Relaxed surfaces of RhCuZn2 (P4/mmm)

Miller indices refer to the conventional cell with roughly a = 3.9 Å, c = 3.3 Å. A slab's termination, or an adsorbate's site, needn't be the most stable one. Unless it was free, the lattice is the bulk crystal's, which may come from another functional.

A (111) slab with C added as an adsorbate (1 C, 4 Cu, 4 Rh and 8 Zn atoms), relaxed in RPBE with the first 8 atoms held:
17
Lattice="5.3127 0 0 2.4156 4.7318 0 0 0 20.92" pbc="T T F"
Zn 4.109 0.86 5.816
Zn 2.635 3.269 5.816
Cu 1.427 0.874 5.938
Rh 5.295 3.242 6.096
Zn 5.532 1.741 8.146
Rh 2.883 1.765 8.082
Zn 4.066 4.135 8.146
Cu 6.76 4.139 8.112
Zn 3.139 0.336 10.253
Cu 4.324 2.643 10.31
Zn 1.701 2.652 10.258
Rh 0.505 0.275 10.398
Rh 5.681 3.454 12.401
Zn 4.552 1.056 12.616
Zn 3.082 3.386 12.665
Cu 1.973 0.895 12.786
C 6.531 2.398 13.58

A (111) slab with C added as an adsorbate (1 C, 4 Cu, 4 Rh and 8 Zn atoms), relaxed in RPBE with the first 8 atoms held:
17
Lattice="5.3127 0 0 2.4156 4.7318 0 0 0 20.92" pbc="T T F"
Zn 4.109 0.86 5.816
Zn 2.635 3.269 5.816
Cu 1.427 0.874 5.938
Rh 5.295 3.242 6.096
Zn 5.532 1.741 8.146
Rh 2.883 1.765 8.082
Zn 4.066 4.135 8.146
Cu 6.76 4.139 8.112
Rh 0.504 0.309 10.344
Zn 3.179 0.317 10.251
Zn 1.727 2.687 10.251
Cu 4.346 2.661 10.357
Cu 2.253 1.38 12.386
Rh 6.137 3.757 12.476
Zn 4.966 1.495 12.733
Zn 3.59 3.743 12.733
C 7.227 4.425 13.721

A (111) slab (4 Cu, 4 Rh and 8 Zn atoms), relaxed in RPBE with the first 8 atoms held:
16
Lattice="5.3127 0 0 2.4156 4.7318 0 0 0 20.92" pbc="T T F"
Zn 4.109 0.86 5.816
Zn 2.635 3.269 5.816
Cu 1.427 0.874 5.938
Rh 5.295 3.242 6.096
Zn 5.532 1.741 8.146
Rh 2.883 1.765 8.082
Zn 4.066 4.135 8.146
Cu 6.76 4.139 8.112
Rh 0.491 0.301 10.338
Zn 3.154 0.324 10.271
Zn 1.723 2.663 10.271
Cu 4.341 2.658 10.302
Rh 5.8 3.551 12.32
Cu 1.94 1.188 12.475
Zn 4.57 1.204 12.599
Zn 3.15 3.525 12.6

A (111) slab with CH3 added as an adsorbate (1 C, 4 Cu, 3 H, 4 Rh and 8 Zn atoms), relaxed in RPBE with the first 8 atoms held:
20
Lattice="5.3127 0 0 2.4156 4.7318 0 0 0 20.92" pbc="T T F"
Zn 4.109 0.86 5.816
Zn 2.635 3.269 5.816
Cu 1.427 0.874 5.938
Rh 5.295 3.242 6.096
Zn 5.532 1.741 8.146
Rh 2.883 1.765 8.082
Zn 4.066 4.135 8.146
Cu 6.76 4.139 8.112
Rh 0.492 0.303 10.334
Zn 3.155 0.306 10.284
Zn 1.708 2.673 10.283
Cu 4.359 2.67 10.303
Cu 1.959 1.207 12.461
Rh 5.835 3.577 12.482
Zn 4.598 1.224 12.563
Zn 3.179 3.543 12.564
C 5.933 3.65 14.663
H 5.051 4.177 15.048
H 6.827 4.163 15.038
H 5.936 2.626 15.058
